Relaxed structures: Im-3m Na(110) on R-3m RbDyO2(0001)

5 cells of Na(110) on 6 of RbDyO2(0001), with [1-1-3] along [1-210]; the film is strained by +1.5% and −0.6% in the plane and −0.3% along its normal. The learned potential PET-MAD placed the film on the substrate, for up to three pairs of terminations. DFT then relaxed up to 6 Å on each side of the interface, with the rest of the substrate held and the rest of the film rigid, and the same atoms of each slab alone.

The interface (Dy18Na20O36Rb18), relaxed in r2SCAN+rVV10:
92
Lattice="-6.9329 0 0 -1.7332 -9.0061 0 0 0 46.08" pbc="T T F"
Rb -7.063 -6.082 7.027
Rb -1.863 -3.079 7.027
Rb -3.597 -0.077 7.027
O -5.268 -7.042 8.863
O -7.002 -4.04 8.863
O -1.802 -1.038 8.863
O -1.693 -6.978 8.973
O -3.426 -3.976 8.973
O -5.159 -0.974 8.973
Dy -3.46 -7.999 9.957
Dy -5.193 -4.997 9.957
Dy -6.927 -1.995 9.957
Dy -6.949 -8.012 10.105
Dy -1.749 -5.01 10.105
Dy -3.482 -2.008 10.105
O -5.179 -8.991 11.226
O -6.912 -5.989 11.226
O -3.506 -6.024 11.173
O -5.239 -3.022 11.173
O -1.713 -2.987 11.226
O -0.04 -0.021 11.173
Rb -5.2 -7.005 13.272
Rb -1.733 -7.005 13.272
Rb -6.933 -4.003 13.272
Rb -3.466 -4.003 13.272
Rb -5.2 -1.001 13.272
Rb -1.733 -1.001 13.272
O -6.933 -8.005 15.366
O -3.466 -8.005 15.366
O -5.2 -5.003 15.366
O -1.733 -5.003 15.366
O -6.933 -2.001 15.366
O -3.466 -2.001 15.366
Dy -6.933 -6.004 16.51
Dy -3.466 -6.004 16.51
Dy -5.2 -3.002 16.51
Dy -1.733 -3.002 16.51
Dy -3.466 0 16.51
Dy 0 0 16.51
O -5.2 -7.005 17.654
O -1.733 -7.005 17.654
O -6.933 -4.003 17.654
O -3.466 -4.003 17.654
O -5.2 -1.001 17.654
O -1.733 -1.001 17.654
Rb -6.933 -8.005 19.748
Rb -3.466 -8.005 19.748
Rb -5.2 -5.003 19.748
Rb -1.733 -5.003 19.748
Rb -6.933 -2.001 19.748
Rb -3.466 -2.001 19.748
O -6.963 -6.021 21.8
O -1.763 -3.019 21.8
O -3.496 -0.017 21.8
O -8.629 -8.984 21.861
O -3.429 -5.982 21.861
O -5.162 -2.98 21.861
Dy -5.19 -6.999 22.909
Dy -6.924 -3.997 22.909
Dy -1.724 -0.995 22.909
Dy -1.747 -7.013 23.063
Dy -3.48 -4.011 23.062
Dy -5.213 -1.009 23.063
O -3.519 -8.035 24.037
O -5.252 -5.033 24.037
O -6.985 -2.031 24.038
O -6.863 -7.965 24.153
O -1.663 -4.963 24.152
O -3.397 -1.961 24.153
Rb -5.08 -8.938 25.966
Rb -6.814 -5.933 25.965
Rb -1.616 -2.935 25.966
Na -4.682 -4.763 30.175
Na -5.393 -1.163 30.184
Na -3.995 -8.365 30.32
Na -7.811 -6.565 30.313
Na -1.572 -2.962 30.379
Na -5.903 -7.457 33.241
Na -2.799 -5.643 33.229
Na -6.565 -3.875 33.23
Na -3.501 -2.032 33.233
Na -0.338 -0.265 33.233
Na -3.987 -8.342 36.093
Na -7.8 -6.54 36.093
Na -4.68 -4.739 36.093
Na -1.56 -2.938 36.093
Na -5.373 -1.137 36.093
Na -5.892 -7.439 39.017
Na -2.772 -5.638 39.017
Na -6.585 -3.836 39.017
Na -3.465 -2.035 39.017
Na -0.345 -0.234 39.017

The strained slab of Im-3m Na(110) alone (Na20), relaxed in r2SCAN+rVV10:
20
Lattice="-6.9329 0 0 -1.7332 -9.0061 0 0 0 22.4" pbc="T T F"
Na -3.986 -8.334 6.812
Na -7.799 -6.532 6.812
Na -4.679 -4.731 6.812
Na -1.559 -2.93 6.812
Na -5.372 -1.129 6.812
Na -5.893 -7.432 9.737
Na -2.773 -5.631 9.737
Na -6.587 -3.829 9.737
Na -3.467 -2.028 9.737
Na -0.347 -0.227 9.737
Na -3.986 -8.336 12.664
Na -7.799 -6.535 12.664
Na -4.679 -4.734 12.664
Na -1.56 -2.933 12.664
Na -5.373 -1.132 12.664
Na -5.891 -7.434 15.588
Na -2.771 -5.633 15.588
Na -6.584 -3.831 15.588
Na -3.465 -2.03 15.588
Na -0.345 -0.229 15.588
